Relaxed crystal structures

La2Mg3Ge3 (R-3m), relaxed in r2SCAN:
{"group": "R-3m", "cell": {"a": 4.575, "c": 32.05}, "sites": [["La", "6c", 0, 0, 0.1153], ["Mg", "3a", 0, 0, 0], ["Mg", "6c", 0, 0, 0.373], ["Ge", "3b", 0, 0, 0.5], ["Ge", "6c", 0, 0, 0.2799]]}

La2Mg3Ge3 (P63/mmc), relaxed in r2SCAN:
{"group": "P6_3/mmc", "cell": {"a": 4.555, "c": 22.508}, "sites": [["La", "4e", 0, 0, 0.1506], ["Ge", "2c", "1/3", "2/3", 0.25], ["Mg", "2d", "1/3", "2/3", 0.75], ["Ge", "4f", "1/3", "2/3", 0.9176], ["Mg", "4f", "1/3", "2/3", 0.0418]]}

La2Mg3Ge3 (C2/m), relaxed in r2SCAN:
{"group": "C2/m", "cell": {"a": 16.608, "b": 4.514, "c": 12.448, "beta": 120.41}, "sites": [["La", "4i", 0.2704, 0, 0.3921], ["La", "4i", 0.3683, 0, 0.1593], ["Mg", "4i", 0.038, 0, 0.1423], ["Mg", "4i", 0.0461, 0, 0.4038], ["Mg", "4i", 0.6799, 0, 0.1533], ["Ge", "4i", 0.1462, 0, 0.0261], ["Ge", "4i", 0.6029, 0, 0.3126], ["Ge", "4i", 0.8665, 0, 0.3387]]}

La2Mg3Ge3 (C2/m), relaxed in r2SCAN:
{"group": "C2/m", "cell": {"a": 16.822, "b": 4.409, "c": 12.272, "beta": 121.83}, "sites": [["La", "4i", 0.0539, 0, 0.4224], ["La", "4i", 0.758, 0, 0.1626], ["Mg", "4i", 0.0705, 0, 0.1443], ["Mg", "4i", 0.2587, 0, 0.4069], ["Mg", "4i", 0.4367, 0, 0.1665], ["Ge", "4i", 0.877, 0, 0.0289], ["Ge", "4i", 0.6413, 0, 0.3192], ["Ge", "4i", 0.3921, 0, 0.3517]]}

LiLa2Mg2Ge3 (C2/m), no spin, relaxed in r2SCAN:
{"group": "C2/m", "cell": {"a": 16.634, "b": 4.565, "c": 12.173, "beta": 125.48}, "sites": [["La", "4i", 0.0653, 0, 0.4127], ["La", "4i", 0.7615, 0, 0.1632], ["Li", "4i", 0.0706, 0, 0.1347], ["Mg", "4i", 0.2609, 0, 0.4], ["Mg", "4i", 0.4482, 0, 0.1591], ["Ge", "4i", 0.8723, 0, 0.0285], ["Ge", "4i", 0.6537, 0, 0.322], ["Ge", "4i", 0.4188, 0, 0.3804]]}

La2Mg3Ge3 (Pbam), relaxed in r2SCAN:
{"group": "Pbam", "cell": {"a": 12.21, "b": 14.782, "c": 4.353}, "sites": [["La", "4g", 0.1141, 0.9488, 0], ["La", "4g", 0.1643, 0.2307, 0], ["Ge", "4h", 0.0664, 0.1108, 0.5], ["Ge", "4h", 0.2212, 0.3797, 0.5], ["Ge", "4g", 0.3964, 0.1378, 0], ["Mg", "4h", 0.2879, 0.07, 0.5], ["Mg", "4h", 0.0837, 0.7514, 0.5], ["Mg", "4g", 0.4016, 0.9436, 0]]}

La2Mg3Ge3 (Im-3m), no spin, relaxed in r2SCAN:
{"group": "Im-3m", "cell": {"a": 9.247}, "sites": [["La", "8c", 0.25, 0.25, 0.25], ["Mg", "12d", 0.25, 0, 0.5], ["Ge", "12e", 0.3244, 0, 0]]}

La2Mg3Ge3 (Pnma), relaxed in r2SCAN:
{"group": "Pnma", "cell": {"a": 7.468, "b": 4.506, "c": 24.004}, "sites": [["La", "4c", 0.0018, 0.25, 0.0759], ["La", "4c", 1.0014, 0.75, 0.2278], ["Mg", "4c", 0.1507, 0.25, 0.3203], ["Mg", "4c", 0.1268, 0.75, 0.4763], ["Mg", "4c", 0.8737, 0.75, 0.3684], ["Ge", "4c", 0.2443, 0.75, 0.0278], ["Ge", "4c", 0.2795, 0.25, 0.2006], ["Ge", "4c", 0.251, 0.75, 0.3683]]}

La2Mg3Ge3 (P-6m2), no spin, relaxed in r2SCAN:
{"group": "P-6m2", "cell": {"a": 12.559, "c": 4.516}, "sites": [["Ge", "1a", 0, 0, 0], ["Ge", "1c", "1/3", "2/3", 0], ["Ge", "1e", "2/3", "1/3", 0], ["Ge", "6m", 0.3367, -0.0007, 0.5], ["La", "3j", 0.1547, 0.8453, 0], ["La", "3j", 0.5272, 0.4728, 0], ["Mg", "3k", 0.912, 0.088, 0.5], ["Mg", "3k", 0.7557, 0.2443, 0.5], ["Mg", "3k", 0.4141, 0.5859, 0.5]]}

La2Mg3Ge3 (P2/m), relaxed in r2SCAN:
{"group": "P2/m", "cell": {"a": 7.47, "b": 4.497, "c": 24.062, "beta": 90.58}, "sites": [["La", "1a", 0, 0, 0], ["La", "2n", -0.0016, 0.5, 0.1503], ["La", "2n", 0.4982, 0.5, 0.1942], ["La", "2m", 0.4981, 0, 0.3469], ["La", "1h", 0.5, 0.5, 0.5], ["Mg", "2m", 0.1475, 0, 0.242], ["Mg", "2n", 0.8698, 0.5, 0.29], ["Mg", "2n", 0.1239, 0.5, 0.3966], ["Mg", "2m", 0.8707, 0, 0.4463], ["Mg", "2n", 0.3741, 0.5, 0.0542], ["Mg", "2m", 0.6483, 0, 0.1002], ["Ge", "2m", 0.2756, 0, 0.1191], ["Ge", "2n", 0.2465, 0.5, 0.2879], ["Ge", "2m", 0.2528, 0, 0.4473], ["Ge", "2n", 0.2562, 0.5, 0.6076], ["Ge", "2m", 0.2214, 0, 0.7817], ["Ge", "2n", 0.2453, 0.5, 0.9496]]}
